Relaxed point defects in BeZn3S4 (I-42m)

Each is one defect in a periodic cell, named by the atoms that it adds and removes. Nearby atoms may have rearranged, and its site needn't be the most stable one. Unless it was free, the lattice is the bulk crystal's, which may come from another functional.

S in place of one Be atom (Be5S25Zn18, charge +1, atomic moments summing to 0.7 μB), relaxed in r2SCAN:
48
Lattice="2.6311 -7.8933 -5.2425 2.6311 7.8933 -5.2425 7.8933 -2.6311 5.2425" pbc="T T T"
Zn 5.262 -2.654 -7.84
Zn 7.961 -0.079 -7.784
Zn 5.174 2.683 -7.78
S 3.847 -3.883 -6.468
S 6.662 -1.421 -6.474
S 3.836 1.391 -6.459
Zn 5.354 -5.18 -5.274
Be 7.899 -2.624 -5.234
Zn 5.282 0.003 -5.248
Zn 10.416 0.064 -5.162
Be 7.876 2.615 -5.223
Zn 5.316 5.14 -5.177
S 3.9 -1.435 -4.052
S 6.69 -3.827 -3.985
S 9.107 -1.409 -3.981
S 6.654 1.401 -3.993
S 3.842 3.831 -3.987
S 3.987 -6.544 -3.882
S 11.802 -3.963 -3.883
Zn 2.712 0.001 -2.714
Zn 7.827 5.221 -2.674
Zn 7.89 -5.261 -2.613
Zn 5.262 -2.625 -2.613
Zn 10.47 -2.639 -2.574
Zn 7.869 -0.007 -2.61
Zn 5.256 2.619 -2.607
Zn 10.458 2.554 -2.65
S 9.091 -9.09 -1.382
S 1.432 -1.43 -1.386
S 6.464 -6.459 -1.229
S 4.061 -4.069 -1.242
S 9.266 -4.057 -1.202
S 6.473 -1.226 -1.226
S 4.013 1.214 -1.244
S 9.274 1.207 -1.219
S 6.477 4.046 -1.24
S 0.295 0.287 -0.264
Be 10.524 -5.271 -0.008
Zn 7.873 -2.63 0.006
Be 5.243 -0.006 -0.017
Be 10.504 -0.014 0.012
Zn 7.863 2.629 -0.016
S 9.292 -6.504 1.23
S 6.486 -4.043 1.247
S 4 -1.23 1.21
S 9.277 -1.241 1.249
S 6.443 1.247 1.199
Zn 7.897 0.08 2.536
